Relaxed surfaces of ThNi5Si3 (Pnma)

Miller indices refer to the conventional cell with roughly a = 18.9 Å, b = 3.9 Å, c = 6.7 Å. A slab's termination, or an adsorbate's site, needn't be the most stable one. Unless it was free, the lattice is the bulk crystal's, which may come from another functional.

A (100) slab (20 Ni, 12 Si and 4 Th atoms), relaxed in r2SCAN with the first 22 atoms held:
36
Lattice="3.8747 0 0 0 6.5695 0 0 0 33.459" pbc="T T F"
Ni 0.969 5.895 10.859
Si 2.906 2.214 11.802
Si 2.906 6.174 12.194
Ni 0.969 1.015 12.639
Th 0.969 4.085 13.211
Ni 2.906 1.947 14.214
Ni 2.906 5.977 14.492
Si 0.969 0.66 14.883
Si 2.906 3.945 15.559
Ni 0.969 2.692 15.95
Ni 0.969 5.232 16.228
Th 2.906 0.8 17.231
Ni 2.906 4.3 17.803
Si 0.969 2.889 18.247
Si 0.969 5.499 18.64
Ni 2.906 2.61 19.583
Ni 0.969 0.934 19.788
Ni 2.906 5.636 20.074
Ni 0.969 3.96 20.279
Si 2.906 1.071 21.223
Si 2.906 3.68 21.615
Ni 0.969 2.27 22.06
Th 2.906 2.425 8.022
Ni 2.906 5.415 8.547
Si 0.969 0.257 8.657
Si 0.969 4.333 9.253
Ni 2.906 0.681 10.105
Ni 0.969 2.308 10.348
Ni 2.906 4.197 10.702
Th 0.969 5.756 22.674
Ni 2.906 1.321 23.64
Ni 2.906 3.785 23.903
Si 0.969 2.572 24.326
Ni 0.969 0.499 25.121
Si 2.906 5.871 25.085
Ni 0.969 4.635 25.248

A (100) slab (20 Ni, 12 Si and 4 Th atoms), relaxed in r2SCAN with the first 28 atoms held:
36
Lattice="3.8747 0 0 0 6.5695 0 0 0 33.459" pbc="T T F"
Ni 0.969 4.635 6.961
Ni 0.969 0.499 7.088
Si 2.906 5.871 7.124
Si 0.969 2.572 7.883
Ni 2.906 3.785 8.306
Ni 2.906 1.321 8.569
Th 0.969 5.756 9.535
Ni 0.969 2.27 10.149
Si 2.906 3.68 10.594
Si 2.906 1.071 10.986
Ni 0.969 3.96 11.93
Ni 2.906 5.636 12.135
Ni 0.969 0.934 12.421
Ni 2.906 2.61 12.626
Si 0.969 5.499 13.569
Si 0.969 2.889 13.962
Ni 2.906 4.3 14.406
Th 2.906 0.8 14.978
Ni 0.969 5.232 15.981
Ni 0.969 2.692 16.259
Si 2.906 3.945 16.65
Si 0.969 0.66 17.326
Ni 2.906 5.977 17.717
Ni 2.906 1.947 17.995
Th 0.969 4.085 18.998
Ni 0.969 1.015 19.57
Si 2.906 6.174 20.015
Si 2.906 2.214 20.407
Ni 0.969 5.97 21.366
Ni 2.906 4.221 21.496
Ni 0.969 2.32 21.855
Ni 2.906 0.708 22.126
Si 0.969 4.356 22.925
Si 0.969 0.264 23.583
Ni 2.906 5.422 23.663
Th 2.906 2.451 24.18

A (100) slab with H added as an adsorbate (1 H, 40 Ni, 24 Si and 8 Th atoms), relaxed in r2SCAN with the first 56 atoms held:
73
Lattice="3.8747 6.5695 0 -3.8747 6.5695 0 0 0 33.459" pbc="T T F"
Ni 0.969 4.635 6.961
Ni 0.969 11.204 6.961
Si -0.969 5.871 7.124
Si 2.906 5.871 7.124
Ni -2.906 7.068 7.088
Ni 0.969 7.068 7.088
Si 0.969 2.572 7.883
Si 0.969 9.141 7.883
Ni -0.969 3.785 8.306
Ni -0.969 10.354 8.306
Ni -0.969 7.89 8.569
Ni 2.906 7.89 8.569
Th -2.906 5.756 9.535
Th 0.969 5.756 9.535
Ni 0.969 2.27 10.149
Ni 0.969 8.839 10.149
Si -0.969 3.68 10.594
Si -0.969 10.25 10.594
Si -0.969 7.64 10.986
Si 2.906 7.64 10.986
Ni 0.969 3.96 11.93
Ni 0.969 10.529 11.93
Ni -0.969 5.636 12.135
Ni 2.906 5.636 12.135
Ni -2.906 7.503 12.421
Ni 0.969 7.503 12.421
Ni -0.969 2.61 12.626
Ni -0.969 9.179 12.626
Si -2.906 5.499 13.569
Si 0.969 5.499 13.569
Si 0.969 2.889 13.962
Si 0.969 9.459 13.962
Ni -0.969 4.3 14.406
Ni -0.969 10.869 14.406
Th -0.969 7.369 14.978
Th 2.906 7.369 14.978
Ni -2.906 5.232 15.981
Ni 0.969 5.232 15.981
Ni 0.969 2.692 16.259
Ni 0.969 9.262 16.259
Si -0.969 3.945 16.65
Si -0.969 10.514 16.65
Si -2.906 7.23 17.326
Si 0.969 7.23 17.326
Ni -0.969 5.977 17.717
Ni 2.906 5.977 17.717
Ni -0.969 1.947 17.995
Ni -0.969 8.516 17.995
Th 0.969 4.085 18.998
Th 0.969 10.654 18.998
Ni -2.906 7.585 19.57
Ni 0.969 7.585 19.57
Si -0.969 6.174 20.015
Si 2.906 6.174 20.015
Si -0.969 2.214 20.407
Si -0.969 8.783 20.407
Ni -2.906 5.911 21.352
Ni 0.969 5.966 21.355
Ni -0.97 4.207 21.503
Ni -0.967 10.776 21.503
Ni 0.969 8.895 21.842
Ni 0.969 2.335 21.858
Ni -0.971 7.292 22.095
Ni 2.908 7.292 22.095
Si 0.969 4.381 22.92
Si 0.969 10.883 22.989
Si -2.906 6.841 23.495
Si 0.969 6.927 23.535
Ni -0.964 5.454 23.634
Ni 2.902 5.454 23.634
Th -0.855 2.453 24.31
Th -1.083 9.023 24.31
H 0.969 2.637 25.707

A (100) slab with CO added as an adsorbate (1 C, 40 Ni, 1 O, 24 Si and 8 Th atoms), relaxed in r2SCAN with the first 56 atoms held:
74
Lattice="3.8747 6.5695 0 -3.8747 6.5695 0 0 0 33.459" pbc="T T F"
Ni 0.969 4.635 6.961
Ni 0.969 11.204 6.961
Si -0.969 5.871 7.124
Si 2.906 5.871 7.124
Ni -2.906 7.068 7.088
Ni 0.969 7.068 7.088
Si 0.969 2.572 7.883
Si 0.969 9.141 7.883
Ni -0.969 3.785 8.306
Ni -0.969 10.354 8.306
Ni -0.969 7.89 8.569
Ni 2.906 7.89 8.569
Th -2.906 5.756 9.535
Th 0.969 5.756 9.535
Ni 0.969 2.27 10.149
Ni 0.969 8.839 10.149
Si -0.969 3.68 10.594
Si -0.969 10.25 10.594
Si -0.969 7.64 10.986
Si 2.906 7.64 10.986
Ni 0.969 3.96 11.93
Ni 0.969 10.529 11.93
Ni -0.969 5.636 12.135
Ni 2.906 5.636 12.135
Ni -2.906 7.503 12.421
Ni 0.969 7.503 12.421
Ni -0.969 2.61 12.626
Ni -0.969 9.179 12.626
Si -2.906 5.499 13.569
Si 0.969 5.499 13.569
Si 0.969 2.889 13.962
Si 0.969 9.459 13.962
Ni -0.969 4.3 14.406
Ni -0.969 10.869 14.406
Th -0.969 7.369 14.978
Th 2.906 7.369 14.978
Ni -2.906 5.232 15.981
Ni 0.969 5.232 15.981
Ni 0.969 2.692 16.259
Ni 0.969 9.262 16.259
Si -0.969 3.945 16.65
Si -0.969 10.514 16.65
Si -2.906 7.23 17.326
Si 0.969 7.23 17.326
Ni -0.969 5.977 17.717
Ni 2.906 5.977 17.717
Ni -0.969 1.947 17.995
Ni -0.969 8.516 17.995
Th 0.969 4.085 18.998
Th 0.969 10.654 18.998
Ni -2.906 7.585 19.57
Ni 0.969 7.585 19.57
Si -0.969 6.174 20.015
Si 2.906 6.174 20.015
Si -0.969 2.214 20.407
Si -0.969 8.783 20.407
Ni -2.906 6.047 21.398
Ni 0.969 5.998 21.401
Ni -0.885 4.244 21.469
Ni -1.053 10.814 21.469
Ni 0.968 2.362 21.825
Ni 0.968 8.723 21.832
Ni -1.005 7.29 22.168
Ni 2.942 7.29 22.169
Si 0.968 10.79 22.538
Si 0.967 4.37 23.008
Si 0.967 6.822 23.575
Ni -1.117 5.409 23.703
Ni 3.052 5.409 23.704
Si -2.907 6.966 23.665
Th -1.083 2.548 24.271
Th -0.858 9.118 24.271
C 0.967 11.184 24.413
O 0.967 10.223 25.436

A (100) slab (40 Ni, 24 Si and 8 Th atoms), relaxed in r2SCAN with the first 56 atoms held:
72
Lattice="3.8747 6.5695 0 -3.8747 6.5695 0 0 0 33.459" pbc="T T F"
Ni 0.969 4.635 6.961
Ni 0.969 11.204 6.961
Si -0.969 5.871 7.124
Si 2.906 5.871 7.124
Ni -2.906 7.068 7.088
Ni 0.969 7.068 7.088
Si 0.969 2.572 7.883
Si 0.969 9.141 7.883
Ni -0.969 3.785 8.306
Ni -0.969 10.354 8.306
Ni -0.969 7.89 8.569
Ni 2.906 7.89 8.569
Th -2.906 5.756 9.535
Th 0.969 5.756 9.535
Ni 0.969 2.27 10.149
Ni 0.969 8.839 10.149
Si -0.969 3.68 10.594
Si -0.969 10.25 10.594
Si -0.969 7.64 10.986
Si 2.906 7.64 10.986
Ni 0.969 3.96 11.93
Ni 0.969 10.529 11.93
Ni -0.969 5.636 12.135
Ni 2.906 5.636 12.135
Ni -2.906 7.503 12.421
Ni 0.969 7.503 12.421
Ni -0.969 2.61 12.626
Ni -0.969 9.179 12.626
Si -2.906 5.499 13.569
Si 0.969 5.499 13.569
Si 0.969 2.889 13.962
Si 0.969 9.459 13.962
Ni -0.969 4.3 14.406
Ni -0.969 10.869 14.406
Th -0.969 7.369 14.978
Th 2.906 7.369 14.978
Ni -2.906 5.232 15.981
Ni 0.969 5.232 15.981
Ni 0.969 2.692 16.259
Ni 0.969 9.262 16.259
Si -0.969 3.945 16.65
Si -0.969 10.514 16.65
Si -2.906 7.23 17.326
Si 0.969 7.23 17.326
Ni -0.969 5.977 17.717
Ni 2.906 5.977 17.717
Ni -0.969 1.947 17.995
Ni -0.969 8.516 17.995
Th 0.969 4.085 18.998
Th 0.969 10.654 18.998
Ni -2.906 7.585 19.57
Ni 0.969 7.585 19.57
Si -0.969 6.174 20.015
Si 2.906 6.174 20.015
Si -0.969 2.214 20.407
Si -0.969 8.783 20.407
Ni -2.906 5.971 21.367
Ni 0.969 5.972 21.367
Ni -0.969 4.222 21.496
Ni -0.969 10.792 21.496
Ni 0.969 2.323 21.854
Ni 0.969 8.891 21.857
Ni -0.969 7.279 22.128
Ni 2.906 7.279 22.128
Si 0.969 4.357 22.926
Si 0.969 10.927 22.927
Si -2.906 6.834 23.582
Si 0.969 6.833 23.583
Ni -0.969 5.422 23.662
Ni 2.907 5.422 23.662
Th -0.968 2.451 24.18
Th -0.969 9.021 24.18

A (100) slab (40 Ni, 24 Si and 8 Th atoms), relaxed in HSE06+D4 with the first 56 atoms held:
72
Lattice="3.8747 6.5695 0 -3.8747 6.5695 0 0 0 33.459" pbc="T T F"
Ni 0.969 4.635 6.961
Ni 0.969 11.204 6.961
Si -0.969 5.871 7.124
Si 2.906 5.871 7.124
Ni -2.906 7.068 7.088
Ni 0.969 7.068 7.088
Si 0.969 2.572 7.883
Si 0.969 9.141 7.883
Ni -0.969 3.785 8.306
Ni -0.969 10.354 8.306
Ni -0.969 7.89 8.569
Ni 2.906 7.89 8.569
Th -2.906 5.756 9.535
Th 0.969 5.756 9.535
Ni 0.969 2.27 10.149
Ni 0.969 8.839 10.149
Si -0.969 3.68 10.594
Si -0.969 10.25 10.594
Si -0.969 7.64 10.986
Si 2.906 7.64 10.986
Ni 0.969 3.96 11.93
Ni 0.969 10.529 11.93
Ni -0.969 5.636 12.135
Ni 2.906 5.636 12.135
Ni -2.906 7.503 12.421
Ni 0.969 7.503 12.421
Ni -0.969 2.61 12.626
Ni -0.969 9.179 12.626
Si -2.906 5.499 13.569
Si 0.969 5.499 13.569
Si 0.969 2.889 13.962
Si 0.969 9.459 13.962
Ni -0.969 4.3 14.406
Ni -0.969 10.869 14.406
Th -0.969 7.369 14.978
Th 2.906 7.369 14.978
Ni -2.906 5.232 15.981
Ni 0.969 5.232 15.981
Ni 0.969 2.692 16.259
Ni 0.969 9.262 16.259
Si -0.969 3.945 16.65
Si -0.969 10.514 16.65
Si -2.906 7.23 17.326
Si 0.969 7.23 17.326
Ni -0.969 5.977 17.717
Ni 2.906 5.977 17.717
Ni -0.969 1.947 17.995
Ni -0.969 8.516 17.995
Th 0.969 4.085 18.998
Th 0.969 10.654 18.998
Ni -2.906 7.585 19.57
Ni 0.969 7.585 19.57
Si -0.969 6.174 20.015
Si 2.906 6.174 20.015
Si -0.969 2.214 20.407
Si -0.969 8.783 20.407
Ni -2.906 5.96 21.33
Ni 0.969 5.96 21.33
Ni -0.969 4.209 21.486
Ni -0.969 10.778 21.486
Ni 0.969 2.357 21.814
Ni 0.969 8.927 21.814
Ni -0.969 7.267 22.087
Ni 2.906 7.267 22.087
Si 0.969 4.38 22.88
Si 0.969 10.95 22.88
Si -2.906 6.832 23.534
Si 0.969 6.832 23.534
Ni -0.969 5.421 23.662
Ni 2.906 5.421 23.662
Th -0.969 2.449 24.103
Th -0.969 9.018 24.103

A (100) slab with H added as an adsorbate (1 H, 40 Ni, 24 Si and 8 Th atoms), relaxed in HSE06+D4 with the first 56 atoms held:
73
Lattice="3.8747 6.5695 0 -3.8747 6.5695 0 0 0 33.459" pbc="T T F"
Ni 0.969 4.635 6.961
Ni 0.969 11.204 6.961
Si -0.969 5.871 7.124
Si 2.906 5.871 7.124
Ni -2.906 7.068 7.088
Ni 0.969 7.068 7.088
Si 0.969 2.572 7.883
Si 0.969 9.141 7.883
Ni -0.969 3.785 8.306
Ni -0.969 10.354 8.306
Ni -0.969 7.89 8.569
Ni 2.906 7.89 8.569
Th -2.906 5.756 9.535
Th 0.969 5.756 9.535
Ni 0.969 2.27 10.149
Ni 0.969 8.839 10.149
Si -0.969 3.68 10.594
Si -0.969 10.25 10.594
Si -0.969 7.64 10.986
Si 2.906 7.64 10.986
Ni 0.969 3.96 11.93
Ni 0.969 10.529 11.93
Ni -0.969 5.636 12.135
Ni 2.906 5.636 12.135
Ni -2.906 7.503 12.421
Ni 0.969 7.503 12.421
Ni -0.969 2.61 12.626
Ni -0.969 9.179 12.626
Si -2.906 5.499 13.569
Si 0.969 5.499 13.569
Si 0.969 2.889 13.962
Si 0.969 9.459 13.962
Ni -0.969 4.3 14.406
Ni -0.969 10.869 14.406
Th -0.969 7.369 14.978
Th 2.906 7.369 14.978
Ni -2.906 5.232 15.981
Ni 0.969 5.232 15.981
Ni 0.969 2.692 16.259
Ni 0.969 9.262 16.259
Si -0.969 3.945 16.65
Si -0.969 10.514 16.65
Si -2.906 7.23 17.326
Si 0.969 7.23 17.326
Ni -0.969 5.977 17.717
Ni 2.906 5.977 17.717
Ni -0.969 1.947 17.995
Ni -0.969 8.516 17.995
Th 0.969 4.085 18.998
Th 0.969 10.654 18.998
Ni -2.906 7.585 19.57
Ni 0.969 7.585 19.57
Si -0.969 6.174 20.015
Si 2.906 6.174 20.015
Si -0.969 2.214 20.407
Si -0.969 8.783 20.407
Ni -2.906 5.892 21.309
Ni 0.969 5.956 21.311
Ni -0.968 4.194 21.499
Ni -0.969 10.763 21.499
Ni 0.969 2.361 21.816
Ni 0.969 8.914 21.806
Ni -0.976 7.277 22.047
Ni 2.913 7.277 22.047
Si 0.969 4.4 22.869
Si 0.969 10.897 22.941
Si -2.906 6.83 23.441
Si 0.969 6.923 23.468
Ni -0.965 5.461 23.63
Ni 2.903 5.461 23.63
Th -0.851 2.443 24.23
Th -1.086 9.013 24.23
H 0.969 2.66 25.614

A (100) slab with CO added as an adsorbate (1 C, 40 Ni, 1 O, 24 Si and 8 Th atoms), relaxed in HSE06+D4 with the first 56 atoms held:
74
Lattice="3.8747 6.5695 0 -3.8747 6.5695 0 0 0 33.459" pbc="T T F"
Ni 0.969 4.635 6.961
Ni 0.969 11.204 6.961
Si -0.969 5.871 7.124
Si 2.906 5.871 7.124
Ni -2.906 7.068 7.088
Ni 0.969 7.068 7.088
Si 0.969 2.572 7.883
Si 0.969 9.141 7.883
Ni -0.969 3.785 8.306
Ni -0.969 10.354 8.306
Ni -0.969 7.89 8.569
Ni 2.906 7.89 8.569
Th -2.906 5.756 9.535
Th 0.969 5.756 9.535
Ni 0.969 2.27 10.149
Ni 0.969 8.839 10.149
Si -0.969 3.68 10.594
Si -0.969 10.25 10.594
Si -0.969 7.64 10.986
Si 2.906 7.64 10.986
Ni 0.969 3.96 11.93
Ni 0.969 10.529 11.93
Ni -0.969 5.636 12.135
Ni 2.906 5.636 12.135
Ni -2.906 7.503 12.421
Ni 0.969 7.503 12.421
Ni -0.969 2.61 12.626
Ni -0.969 9.179 12.626
Si -2.906 5.499 13.569
Si 0.969 5.499 13.569
Si 0.969 2.889 13.962
Si 0.969 9.459 13.962
Ni -0.969 4.3 14.406
Ni -0.969 10.869 14.406
Th -0.969 7.369 14.978
Th 2.906 7.369 14.978
Ni -2.906 5.232 15.981
Ni 0.969 5.232 15.981
Ni 0.969 2.692 16.259
Ni 0.969 9.262 16.259
Si -0.969 3.945 16.65
Si -0.969 10.514 16.65
Si -2.906 7.23 17.326
Si 0.969 7.23 17.326
Ni -0.969 5.977 17.717
Ni 2.906 5.977 17.717
Ni -0.969 1.947 17.995
Ni -0.969 8.516 17.995
Th 0.969 4.085 18.998
Th 0.969 10.654 18.998
Ni -2.906 7.585 19.57
Ni 0.969 7.585 19.57
Si -0.969 6.174 20.015
Si 2.906 6.174 20.015
Si -0.969 2.214 20.407
Si -0.969 8.783 20.407
Ni -0.876 4.237 21.438
Ni -2.905 6.029 21.357
Ni 0.969 6.004 21.38
Ni -1.062 10.807 21.438
Ni 0.968 2.398 21.772
Ni 0.969 8.714 21.79
Ni -1.044 7.283 22.128
Ni 2.982 7.282 22.127
Si 0.968 10.779 22.441
Si 0.968 4.366 22.947
Si 0.968 6.821 23.517
Ni -1.051 5.406 23.668
Ni 2.989 5.407 23.668
Si -2.906 6.825 23.744
Th -1.085 2.525 24.177
Th -0.857 9.097 24.177
C 0.967 11.211 24.28
O 0.967 10.249 25.297
